Relaxed surfaces of ScTl3 (Pm-3m)

Miller indices refer to the conventional cell with roughly a = 4.6 Å. A slab's termination, or an adsorbate's site, needn't be the most stable one. Unless it was free, the lattice is the bulk crystal's, which may come from another functional.

A (111) slab (3 Sc and 9 Tl atoms), relaxed in RPBE:
12
Lattice="6.7372 0 0 3.3686 5.8346 0 0 0 20.4009" pbc="T T F"
Tl 3.369 0 7.217
Tl 1.684 2.917 7.217
Tl 5.053 2.917 7.217
Sc 0 0 7.748
Tl 1.684 0.972 10.2
Tl 5.053 0.972 10.2
Tl 3.369 3.89 10.2
Sc 6.737 3.89 10.2
Sc 3.369 1.945 12.653
Tl 6.737 1.945 13.184
Tl 5.053 4.862 13.184
Tl 8.421 4.862 13.184

A (111) slab with H added as an adsorbate (1 H, 3 Sc and 9 Tl atoms), relaxed in RPBE with the first 8 atoms held:
13
Lattice="6.7372 0 0 3.3686 5.8346 0 0 0 20.4009" pbc="T T F"
Tl 3.369 0 5.967
Tl 1.684 2.917 5.967
Tl 5.053 2.917 5.967
Sc 0 0 6.498
Tl 1.684 0.972 8.95
Tl 5.053 0.972 8.95
Tl 3.369 3.89 8.95
Sc 6.737 3.89 8.95
Sc 3.538 2.029 11.485
Tl 5.357 4.961 11.805
Tl 6.899 1.944 11.851
Tl 8.623 4.876 12.034
H 4.288 3.293 12.783

A (111) slab with H added as an adsorbate (1 H, 3 Sc and 9 Tl atoms), relaxed in RPBE with the first 8 atoms held:
13
Lattice="6.7372 0 0 3.3686 5.8346 0 0 0 20.4009" pbc="T T F"
Tl 3.369 0 5.967
Tl 1.684 2.917 5.967
Tl 5.053 2.917 5.967
Sc 0 0 6.498
Tl 1.684 0.972 8.95
Tl 5.053 0.972 8.95
Tl 3.369 3.89 8.95
Sc 6.737 3.89 8.95
Sc 3.29 1.899 11.455
Tl 8.409 4.855 11.843
Tl 6.649 1.958 11.917
Tl 5.02 4.779 11.917
H 2.029 1.171 12.75
